V3Nb2 (R-3m)

V3Nb2 was derived from V3Mo2 (R-3m; itself a constructed crystal) by replacing Mo by Nb.

How was it computed?
We optimised the atoms and lattice with plane-wave r2SCAN in VASP, keeping the symmetry. We then ran RPA@r2SCAN (VASP) on the result. For comparison we relaxed it with PBEsol (VASP).

Computing times, on virtual CPUs of a shared Intel Xeon server
Method | k-points | One run
r2SCAN (VASP) | 10×10×10 | 4.4 min on 2 CPUs
PBEsol (VASP) | 10×10×10 | 2.5 min on 1 CPU
LAK (VASP) | 10×10×10 | 8.7 min on 1 CPU
RPA@r2SCAN (VASP) | n/a | 1.8 h on 16 CPUs
One run is the wall time to compute the 5-atom cell from scratch, at fixed geometry with those k-points, plus any analysis of its bands, orbitals and charges, which differs between methods. The RPA's time for a cell covers about twenty starts of its program, on the primitive cell and several k-meshes, which count as one run.

The RPA's numerical error is about 5 meV per atom in a crystal with a clear gap and 15 in one without, or at times three times that, so it doesn't resolve smaller differences. The density of states is a broadened average over interpolated bands, and can be 20% or more from the value at the Fermi level itself.

Where are the atoms?
The crystal is trigonal (R-3m). Its primitive cell in JSON:
{"lattice_angstrom": [[2.195, 1.2673, -4.5655], [0.0, -2.5346, -4.5655], [-2.195, 1.2673, -4.5655]], "species": ["V", "V", "V", "Nb", "Nb"], "fractional": [[0.0, 0.0, 0.0], [0.1949, 0.1949, 0.1949], [0.8051, 0.8051, 0.8051], [0.3992, 0.3992, 0.3992], [0.6008, 0.6008, 0.6008]]}

What does the calculation predict?
Method | Formation energy (eV/atom) | Volume per atom (Å³) | Density of states at E_F (states/eV per atom)
r2SCAN | 0.063 | 15.24 | 1.62
PBEsol | 0.060 | 14.83 | 1.66
RPA@r2SCAN | 0.035 | n/a | n/a

It has no band gap in r2SCAN, and the states at the Fermi level are mainly V d and Nb d.

What is known of its stability?
At 0 K, the machine-learned potential SevenNet-l3i5 finds no imaginary vibration in a supercell of 40 atoms. In r2SCAN it is unstable against its elements.